Relaxed surfaces of Ta3C (Cmmm)

Miller indices refer to the conventional cell with roughly a = 4.5 Å, b = 8.7 Å, c = 3.1 Å. A slab's termination, or an adsorbate's site, needn't be the most stable one. Unless it was free, the lattice is the bulk crystal's, which may come from another functional.

A (100) slab (7 C and 21 Ta atoms), relaxed in r2SCAN with the first 12 atoms held:
28
Lattice="2.9784 0 0 0 8.6038 0 0 0 29.1041" pbc="T T F"
Ta 0 0 12.185
Ta 1.489 2.807 12.185
C 0 4.302 12.185
Ta 1.489 5.797 12.185
C 0 0 14.552
Ta 1.489 1.495 14.552
Ta 0 4.302 14.552
Ta 1.489 7.108 14.552
Ta 0 0 16.919
Ta 1.489 2.807 16.919
C 0 4.302 16.919
Ta 1.489 5.797 16.919
C 0 4.302 7.3
Ta 1.489 2.818 7.446
Ta 1.489 5.786 7.446
Ta 0 0 7.641
Ta 1.489 1.534 9.835
Ta 0 4.302 9.816
Ta 1.489 7.07 9.835
C 0 0 9.861
C 0 0 19.244
Ta 1.489 1.534 19.27
Ta 0 4.302 19.288
Ta 1.489 7.07 19.27
Ta 0 0 21.463
Ta 1.489 2.818 21.658
Ta 1.489 5.786 21.658
C 0 4.302 21.805

A (110) slab (4 C and 12 Ta atoms), relaxed in r2SCAN with the first 6 atoms held:
16
Lattice="2.9784 0 0 0 4.9103 0 0 0 30.1393" pbc="T T F"
Ta 1.489 4.734 12.951
C 0 3.424 13.672
Ta 1.489 2.114 14.393
Ta 0 4.565 15.746
Ta 1.489 2.107 17.099
C 0 0.796 17.82
Ta 0 0.027 7.733
Ta 1.489 2.497 8.693
C 0 1.206 9.557
Ta 1.489 4.751 10.276
Ta 0 2.291 11.55
Ta 1.489 4.388 18.538
Ta 0 1.93 19.886
Ta 1.489 4.448 21.233
C 0 3.122 21.934
Ta 1.489 1.869 22.6

A (221) slab (7 C and 21 Ta atoms), relaxed in r2SCAN:
28
Lattice="4.9103 0 0 2.2827 7.2588 0 0 0 25.6309" pbc="T T F"
Ta 2.208 6.732 7.484
C 3.722 1.138 7.766
Ta 2.634 2.915 7.889
Ta 4.982 4.805 8.009
Ta 5.167 2.032 9.076
Ta 2.588 0.074 9.315
C 3.761 3.636 9.434
Ta 2.424 5.314 9.68
Ta 5.037 4.483 10.887
Ta 2.635 2.505 11.078
C 3.741 6.15 11.121
Ta 0.179 0.553 11.349
Ta 5.079 6.972 12.519
C 1.486 1.333 12.815
Ta 2.628 4.962 12.815
Ta 5.086 2.952 13.112
Ta 2.794 2.112 14.282
C 1.514 3.774 14.51
Ta 0.338 0.16 14.553
Ta 5.129 5.441 14.744
Ta 2.831 4.61 15.951
C 6.404 6.288 16.197
Ta 5.294 2.591 16.316
Ta 2.716 0.633 16.555
Ta 5.184 5.119 17.622
Ta 2.621 7.009 17.742
C 4.161 1.527 17.865
Ta 3.047 3.192 18.147

A (110) slab (8 C and 24 Ta atoms), relaxed in r2SCAN with the first 14 atoms held:
32
Lattice="2.9784 0 0 0 9.8206 0 0 0 31.4924" pbc="T T F"
Ta 1.489 4.734 12.951
Ta 1.489 9.644 12.951
C 0 3.424 13.672
C 0 8.334 13.672
Ta 1.489 2.114 14.393
Ta 1.489 7.024 14.393
Ta 0 4.565 15.746
Ta 0 9.476 15.746
Ta 1.489 2.107 17.099
Ta 1.489 7.017 17.099
C 0 0.796 17.82
C 0 5.707 17.82
Ta 1.489 4.397 18.541
Ta 1.489 9.307 18.541
Ta 0 0.006 7.762
Ta 1.489 2.32 8.774
Ta 1.489 7.375 8.789
C 0 6.06 9.456
C 0 1.125 9.642
Ta 1.489 4.73 10.177
Ta 1.489 9.589 10.338
Ta 0 2.302 11.555
Ta 0 7.191 11.6
Ta 0 1.918 19.938
Ta 0 6.85 19.892
Ta 1.489 4.452 21.154
Ta 1.489 9.311 21.315
C 0 3.096 21.85
C 0 7.981 22.036
Ta 1.489 1.9 22.718
Ta 1.489 6.666 22.703
Ta 0 4.214 23.73

A (210) slab (10 C and 30 Ta atoms), relaxed in r2SCAN with the first 16 atoms held:
40
Lattice="2.9784 0 0 0 17.8472 0 0 0 25.9648" pbc="T T F"
Ta 1.489 11.621 10.874
Ta 0 1.256 11.271
C 0 10.18 11.271
Ta 1.489 8.738 11.667
Ta 1.489 16.397 12.015
Ta 0 6.032 12.412
C 0 14.955 12.412
Ta 1.489 13.514 12.808
Ta 1.489 3.326 13.156
C 0 1.884 13.553
Ta 0 10.808 13.553
Ta 1.489 0.442 13.95
Ta 1.489 8.102 14.298
C 0 6.66 14.694
Ta 0 15.584 14.694
Ta 1.489 5.218 15.091
Ta 1.489 14.923 7.609
C 0 13.491 7.75
Ta 0 4.778 8.154
Ta 1.489 12.1 8.241
Ta 1.489 2.14 8.6
C 0 0.693 8.922
Ta 0 9.54 9.145
Ta 1.489 17.088 9.339
Ta 1.489 6.878 9.652
Ta 0 14.3 10.113
C 0 5.442 10.211
Ta 1.489 3.956 10.598
Ta 1.489 12.884 15.366
C 0 11.398 15.754
Ta 0 2.54 15.852
Ta 1.489 9.962 16.313
Ta 1.489 17.598 16.625
Ta 0 7.299 16.82
C 0 16.146 17.043
Ta 1.489 14.699 17.364
Ta 1.489 4.74 17.723
Ta 0 12.062 17.811
C 0 3.349 18.214
Ta 1.489 1.916 18.356
